Relaxed crystal structures

Sr2Mg2P3 (C2/m), relaxed in r2SCAN+rVV10:
{"group": "C2/m", "cell": {"a": 16.062, "b": 4.298, "c": 11.998, "beta": 126.36}, "sites": [["Sr", "4i", 0.1149, 0, 0.464], ["Sr", "4i", 0.2284, 0, 0.8292], ["Mg", "4i", 0.0886, 0, 0.1556], ["Mg", "4i", 0.46, 0, 0.1833], ["P", "4i", 0.1157, 0, 0.9637], ["P", "4i", 0.3478, 0, 0.6984], ["P", "4i", 0.4322, 0, 0.3853]]}

Ba2Ca2P3 (C2/m), relaxed in r2SCAN+rVV10:
{"group": "C2/m", "cell": {"a": 17.177, "b": 4.74, "c": 13.191, "beta": 127.85}, "sites": [["Ba", "4i", 0.117, 0, 0.4702], ["Ba", "4i", 0.2256, 0, 0.8225], ["Ca", "4i", 0.0947, 0, 0.1626], ["Ca", "4i", 0.45, 0, 0.1801], ["P", "4i", 0.1239, 0, 0.9706], ["P", "4i", 0.349, 0, 0.6944], ["P", "4i", 0.4369, 0, 0.3933]]}

Ca2Mg2P3 (C2/m), relaxed in r2SCAN+rVV10:
{"group": "C2/m", "cell": {"a": 15.374, "b": 4.197, "c": 11.618, "beta": 126.27}, "sites": [["Ca", "4i", 0.1174, 0, 0.4676], ["Ca", "4i", 0.2291, 0, 0.8269], ["Mg", "4i", 0.0896, 0, 0.1597], ["Mg", "4i", 0.4533, 0, 0.1823], ["P", "4i", 0.1251, 0, 0.9721], ["P", "4i", 0.3456, 0, 0.6888], ["P", "4i", 0.4247, 0, 0.3851]]}

Ba2Mg2P3 (C2/m), relaxed in r2SCAN+rVV10:
{"group": "C2/m", "cell": {"a": 16.859, "b": 4.404, "c": 12.361, "beta": 126.41}, "sites": [["Ba", "4i", 0.1146, 0, 0.4621], ["Ba", "4i", 0.2272, 0, 0.8285], ["Mg", "4i", 0.0859, 0, 0.1501], ["Mg", "4i", 0.4644, 0, 0.1821], ["P", "4i", 0.1073, 0, 0.9564], ["P", "4i", 0.3529, 0, 0.7095], ["P", "4i", 0.4385, 0, 0.3881]]}

Sr2Ca2P3 (C2/m), relaxed in r2SCAN+rVV10:
{"group": "C2/m", "cell": {"a": 16.043, "b": 4.598, "c": 13.59, "beta": 130.66}, "sites": [["Sr", "4i", 0.1152, 0, 0.4617], ["Sr", "4i", 0.2318, 0, 0.7881], ["Ca", "4i", 0.0806, 0, 0.1644], ["Ca", "4i", 0.3963, 0, 0.1427], ["P", "4i", 0.1541, 0, 1.0151], ["P", "4i", 0.366, 0, 0.6903], ["P", "4i", 0.4244, 0, 0.3934]]}

Ba2Be2P3 (C2/m), relaxed in r2SCAN+rVV10:
{"group": "C2/m", "cell": {"a": 16.551, "b": 3.941, "c": 12.491, "beta": 128.04}, "sites": [["Ba", "4i", 0.1043, 0, 0.4362], ["Ba", "4i", 0.2205, 0, 0.8328], ["Be", "4i", 0.085, 0, 0.1393], ["Be", "4i", 0.4821, 0, 0.1274], ["P", "4i", 0.0899, 0, 0.9602], ["P", "4i", 0.3581, 0, 0.739], ["P", "4i", 0.4351, 0, 0.3928]]}
